Relaxed structures from a DFT study of the etch step CH3Cl(g) → CH3 (on 3 Ru) + Cl (on 3 Ru) (CH3Cl breaking its C-Cl bond) on bare Ru(0001)

They can include metastable forms and reference structures, such as a clean host or a free molecule. Learned potentials proposed many of the starting structures, and made any amorphous part.

A slab (CClH3Ru64), relaxed in r2SCAN+rVV10 with the first 32 atoms held:
69
Lattice="10.788 0 0 -5.394 9.3427 0 0 0 22.5" pbc="T T F"
Ru 0 1.557 6
Ru 2.697 1.557 6
Ru 5.394 1.557 6
Ru 8.091 1.557 6
Ru -1.348 3.893 6
Ru 1.349 3.893 6
Ru 4.046 3.893 6
Ru 6.743 3.893 6
Ru -2.697 6.229 6
Ru 0 6.229 6
Ru 2.697 6.229 6
Ru 5.394 6.229 6
Ru -4.045 8.564 6
Ru -1.348 8.564 6
Ru 1.349 8.564 6
Ru 4.046 8.564 6
Ru 1.349 0.779 8.126
Ru 4.045 0.779 8.126
Ru 6.743 0.779 8.126
Ru 9.44 0.779 8.126
Ru 0 3.114 8.126
Ru 2.697 3.114 8.126
Ru 5.394 3.114 8.126
Ru 8.091 3.114 8.126
Ru -1.348 5.45 8.126
Ru 1.349 5.45 8.126
Ru 4.046 5.45 8.126
Ru 6.743 5.45 8.126
Ru -2.697 7.786 8.126
Ru 0 7.786 8.126
Ru 2.697 7.786 8.126
Ru 5.394 7.786 8.126
Ru 2.694 1.559 10.247
Ru 8.091 1.559 10.247
Ru -0.002 6.23 10.246
Ru 5.392 6.23 10.249
Ru -0.002 1.556 10.253
Ru 5.392 1.557 10.253
Ru -1.35 3.895 10.258
Ru 1.346 3.894 10.258
Ru 4.042 3.893 10.258
Ru 6.742 3.893 10.259
Ru -2.698 6.229 10.255
Ru 2.694 6.23 10.255
Ru -4.048 8.568 10.257
Ru -1.349 8.567 10.252
Ru 1.346 8.567 10.252
Ru 4.043 8.567 10.258
Ru 1.356 0.756 12.297
Ru 4.038 0.782 12.305
Ru 6.744 0.784 12.305
Ru 9.426 0.756 12.297
Ru 2.72 3.121 12.297
Ru 5.392 3.111 12.305
Ru 8.061 3.12 12.298
Ru -1.367 5.476 12.295
Ru 1.362 5.474 12.295
Ru 4.038 5.452 12.304
Ru 6.742 5.451 12.304
Ru -2.696 7.789 12.304
Ru -0.004 7.783 12.304
Ru 2.691 7.789 12.304
Ru 5.391 7.789 12.304
Ru -0.003 3.127 12.355
Cl -0.001 2.941 14.819
H -0.944 5.07 15.259
H 0.851 5.109 15.256
C -0.035 4.574 15.593
H -0.029 4.406 16.666

A slab (CClH3Ru64), relaxed in r2SCAN+rVV10 with the first 32 atoms held:
69
Lattice="10.788 0 0 -5.394 9.3427 0 0 0 22.5" pbc="T T F"
Ru 0 1.557 6
Ru 2.697 1.557 6
Ru 5.394 1.557 6
Ru 8.091 1.557 6
Ru -1.348 3.893 6
Ru 1.349 3.893 6
Ru 4.046 3.893 6
Ru 6.743 3.893 6
Ru -2.697 6.229 6
Ru 0 6.229 6
Ru 2.697 6.229 6
Ru 5.394 6.229 6
Ru -4.045 8.564 6
Ru -1.348 8.564 6
Ru 1.349 8.564 6
Ru 4.046 8.564 6
Ru 1.349 0.779 8.126
Ru 4.045 0.779 8.126
Ru 6.743 0.779 8.126
Ru 9.44 0.779 8.126
Ru 0 3.114 8.126
Ru 2.697 3.114 8.126
Ru 5.394 3.114 8.126
Ru 8.091 3.114 8.126
Ru -1.348 5.45 8.126
Ru 1.349 5.45 8.126
Ru 4.046 5.45 8.126
Ru 6.743 5.45 8.126
Ru -2.697 7.786 8.126
Ru 0 7.786 8.126
Ru 2.697 7.786 8.126
Ru 5.394 7.786 8.126
Ru 1.345 3.893 10.247
Ru 6.74 3.894 10.249
Ru -1.352 8.566 10.247
Ru 4.045 8.566 10.249
Ru -0.002 1.56 10.26
Ru 2.696 1.558 10.254
Ru 5.39 1.557 10.257
Ru 8.091 1.558 10.257
Ru -1.349 3.893 10.256
Ru 4.043 3.894 10.255
Ru -2.699 6.232 10.258
Ru -0.001 6.23 10.253
Ru 2.694 6.231 10.252
Ru 5.391 6.231 10.256
Ru -4.049 8.563 10.254
Ru 1.346 8.563 10.253
Ru 4.071 0.783 12.294
Ru 6.736 0.777 12.305
Ru 9.41 0.785 12.299
Ru -0.019 3.141 12.297
Ru 2.708 3.137 12.295
Ru 5.388 3.114 12.303
Ru 8.089 3.114 12.302
Ru 1.345 5.445 12.305
Ru -1.347 5.454 12.304
Ru 4.04 5.454 12.303
Ru 6.738 5.455 12.304
Ru -2.691 7.764 12.298
Ru -0.008 7.791 12.304
Ru 2.698 7.79 12.305
Ru 5.379 7.761 12.297
Ru 1.342 0.788 12.355
Cl 1.285 0.613 14.821
H 3.053 2.131 15.252
H 1.446 2.933 15.28
C 2.024 2.069 15.601
H 1.962 1.906 16.673

A slab (CClH3Ru64), relaxed in r2SCAN+rVV10 with the first 32 atoms held:
69
Lattice="10.788 0 0 -5.394 9.3427 0 0 0 22.5" pbc="T T F"
Ru 0 1.557 6
Ru 2.697 1.557 6
Ru 5.394 1.557 6
Ru 8.091 1.557 6
Ru -1.348 3.893 6
Ru 1.349 3.893 6
Ru 4.046 3.893 6
Ru 6.743 3.893 6
Ru -2.697 6.229 6
Ru 0 6.229 6
Ru 2.697 6.229 6
Ru 5.394 6.229 6
Ru -4.045 8.564 6
Ru -1.348 8.564 6
Ru 1.349 8.564 6
Ru 4.046 8.564 6
Ru 1.349 0.779 8.126
Ru 4.045 0.779 8.126
Ru 6.743 0.779 8.126
Ru 9.44 0.779 8.126
Ru 0 3.114 8.126
Ru 2.697 3.114 8.126
Ru 5.394 3.114 8.126
Ru 8.091 3.114 8.126
Ru -1.348 5.45 8.126
Ru 1.349 5.45 8.126
Ru 4.046 5.45 8.126
Ru 6.743 5.45 8.126
Ru -2.697 7.786 8.126
Ru 0 7.786 8.126
Ru 2.697 7.786 8.126
Ru 5.394 7.786 8.126
Ru -1.35 3.892 10.248
Ru -4.048 8.566 10.25
Ru 1.349 8.566 10.248
Ru -0.001 1.558 10.258
Ru 2.693 1.557 10.255
Ru 5.393 1.557 10.255
Ru 8.087 1.56 10.251
Ru 1.345 3.894 10.257
Ru 4.043 3.894 10.25
Ru 6.742 3.893 10.255
Ru -2.697 6.231 10.253
Ru -0.003 6.23 10.253
Ru 2.694 6.23 10.257
Ru 5.392 6.232 10.256
Ru -1.35 8.563 10.253
Ru 4.045 8.565 10.258
Ru 1.372 0.781 12.298
Ru 4.044 0.777 12.304
Ru 6.713 0.78 12.295
Ru 0.011 3.136 12.299
Ru 2.692 3.115 12.302
Ru 5.395 3.114 12.303
Ru 8.075 3.139 12.294
Ru -1.352 5.444 12.305
Ru 1.342 5.454 12.306
Ru 4.042 5.454 12.303
Ru 6.743 5.451 12.304
Ru -2.704 7.79 12.306
Ru 0.004 7.792 12.306
Ru 2.682 7.764 12.298
Ru 5.405 7.763 12.298
Ru 9.437 0.778 12.356
Cl 9.567 0.685 14.826
H 7.237 0.909 15.2
H 8.095 2.484 15.292
C 8.109 1.436 15.585
H 8.223 1.311 16.658
